Relaxed structures: Pnma MoO3(100) on P63/mmc YCuO2(10-10)

3 cells of MoO3(100) on 1 of YCuO2(10-10), with [010] along [1-210]; the film is strained by −3.0% and −4.6% in the plane and +5.2% along its normal. The learned potential PET-MAD placed the film on the substrate, for up to three pairs of terminations. DFT then relaxed up to 6 Å on each side of the interface, with the rest of the substrate held and the rest of the film rigid, and the same atoms of each slab alone.

The interface (12 Cu, 18 Mo, 78 O and 12 Y atoms), relaxed in r2SCAN+rVV10:
120
Lattice="3.5188 0 0 0 11.3472 0 0 0 53.76" pbc="T T F"
O 0.004 1.032 7.116
Cu 0.005 2.835 7.15
O 3.514 4.636 7.12
Y 1.762 0.182 8.044
Y 1.755 5.492 8.044
O 3.517 6.703 9.016
O 0.005 10.316 9.017
Cu 0.002 8.51 9.108
O 1.761 1.027 10.078
Cu 1.76 2.837 10.069
O 1.759 4.646 10.079
Y 3.518 5.713 11.064
Y 0.001 11.309 11.063
O 1.759 6.698 12.083
Cu 1.759 8.51 12.083
O 1.759 10.323 12.083
O 0 1.024 13.099
Cu 0 2.837 13.099
O 0 4.649 13.099
Y 1.759 0 14.115
Y 1.759 5.674 14.115
O 0 6.698 15.13
Cu 0 8.51 15.13
O 0 10.323 15.13
O 1.759 1.024 16.146
Cu 1.759 2.837 16.146
O 1.759 4.649 16.146
Y 0 0 17.162
Y 0 5.674 17.162
O 1.759 6.698 18.178
Cu 1.759 8.51 18.178
O 1.759 10.323 18.178
O 0.001 1.029 19.183
Cu 0.001 2.836 19.206
O 0.001 4.643 19.181
Y 1.76 0.004 20.223
Y 1.76 5.669 20.222
O 0.001 6.705 21.219
O 0.001 10.315 21.221
Cu 0.001 8.51 21.346
Cu 1.76 2.835 22.081
O 1.761 1.062 22.19
O 1.76 4.609 22.187
Y 0.001 5.677 23.271
Y 0.001 11.342 23.273
O 1.761 6.724 23.937
Cu 1.757 8.511 23.907
O 1.761 10.298 23.949
O 0.007 1.08 25.4
O 0.001 4.611 25.409
O 0.009 8.503 25.412
Mo 0.009 1.016 27.111
Mo 0 4.767 27.116
Mo 0.013 8.574 27.113
O 3.518 6.582 27.273
O 0.012 10.408 27.278
O 0.009 2.824 27.415
O 1.769 0.889 27.753
O 1.759 4.677 27.768
O 1.773 8.452 27.781
O 0.004 0.93 29.619
O 0.008 4.721 29.623
O 0.001 8.503 29.627
O 1.766 2.724 29.993
O 1.762 6.504 29.995
O 1.763 10.289 29.997
Mo 1.764 0.681 30.279
Mo 1.767 4.464 30.279
Mo 1.761 8.244 30.277
O 1.766 0.791 31.943
O 1.766 4.574 31.943
O 1.766 8.356 31.943
O 0.001 2.684 32.616
O 0.001 6.466 32.616
O 0.001 10.249 32.616
Mo 0.004 2.592 34.288
Mo 0.004 6.374 34.288
Mo 0.004 10.156 34.288
O 0.005 0.867 34.578
O 0.005 4.65 34.578
O 0.005 8.432 34.578
O 1.763 2.865 34.924
O 1.763 6.647 34.924
O 1.763 10.43 34.924
O 0.017 2.792 36.797
O 0.017 6.574 36.797
O 0.017 10.356 36.797
O 1.774 1.01 37.147
O 1.774 4.792 37.147
O 1.774 8.574 37.147
Mo 1.777 3.068 37.431
Mo 1.777 6.85 37.431
Mo 1.777 10.633 37.431
O 1.782 2.97 39.103
O 1.782 6.752 39.103
O 1.782 10.534 39.103
O 0.019 1.077 39.787
O 0.019 4.859 39.787
O 0.019 8.642 39.787
Mo 0.017 1.172 41.455
Mo 0.017 4.954 41.455
Mo 0.017 8.736 41.455
O 0.014 2.902 41.748
O 0.014 6.685 41.748
O 0.014 10.467 41.748
O 1.774 0.908 42.099
O 1.774 4.69 42.099
O 1.774 8.472 42.099
O 0.015 0.982 44.086
O 0.015 4.764 44.086
O 0.015 8.546 44.086
O 1.775 2.77 44.442
O 1.775 6.552 44.442
O 1.775 10.335 44.442
Mo 1.773 0.727 44.731
Mo 1.773 4.509 44.731
Mo 1.773 8.291 44.731
O 1.772 0.826 46.393
O 1.772 4.609 46.393
O 1.772 8.391 46.393

The strained slab of Pnma MoO3(100) alone (18 Mo and 54 O atoms), relaxed in r2SCAN+rVV10:
72
Lattice="3.5188 0 0 0 11.3472 0 0 0 34.56" pbc="T T F"
O 0.025 0.981 6.844
O 0.024 4.762 6.845
O 0.025 8.548 6.845
Mo 0.025 1.087 8.507
Mo 0.024 4.87 8.508
Mo 0.025 8.652 8.508
O 0.024 2.825 8.792
O 0.023 6.607 8.794
O 0.024 10.389 8.791
O 1.785 0.815 9.148
O 1.784 4.597 9.149
O 1.785 8.379 9.149
O 0.013 0.91 11.056
O 0.013 4.693 11.057
O 0.013 8.475 11.057
O 1.773 2.681 11.402
O 1.773 6.464 11.402
O 1.773 10.246 11.402
Mo 1.772 0.632 11.692
Mo 1.773 4.415 11.692
Mo 1.772 8.197 11.692
O 1.774 0.737 13.359
O 1.774 4.52 13.359
O 1.774 8.302 13.359
O 0.009 2.63 14.032
O 0.009 6.412 14.032
O 0.009 10.195 14.032
Mo 0.013 2.538 15.703
Mo 0.013 6.32 15.703
Mo 0.013 10.103 15.703
O 0.014 0.814 15.993
O 0.014 4.596 15.993
O 0.014 8.378 15.993
O 1.772 2.811 16.339
O 1.772 6.594 16.339
O 1.772 10.376 16.339
O 0.026 2.738 18.213
O 0.026 6.52 18.213
O 0.026 10.303 18.213
O 1.783 0.956 18.562
O 1.783 4.738 18.562
O 1.783 8.521 18.562
Mo 1.786 3.014 18.847
Mo 1.786 6.796 18.847
Mo 1.786 10.579 18.847
O 1.79 2.916 20.518
O 1.79 6.698 20.518
O 1.79 10.481 20.518
O 0.027 1.023 21.202
O 0.027 4.806 21.202
O 0.027 8.588 21.202
Mo 0.026 1.118 22.87
Mo 0.026 4.9 22.87
Mo 0.026 8.683 22.87
O 0.023 2.849 23.164
O 0.023 6.631 23.164
O 0.023 10.413 23.164
O 1.783 0.854 23.515
O 1.783 4.636 23.515
O 1.783 8.418 23.515
O 0.023 0.928 25.502
O 0.023 4.71 25.502
O 0.023 8.493 25.502
O 1.783 2.716 25.857
O 1.783 6.499 25.857
O 1.783 10.281 25.857
Mo 1.781 0.673 26.146
Mo 1.781 4.455 26.146
Mo 1.781 8.237 26.146
O 1.781 0.772 27.809
O 1.781 4.555 27.809
O 1.781 8.337 27.809
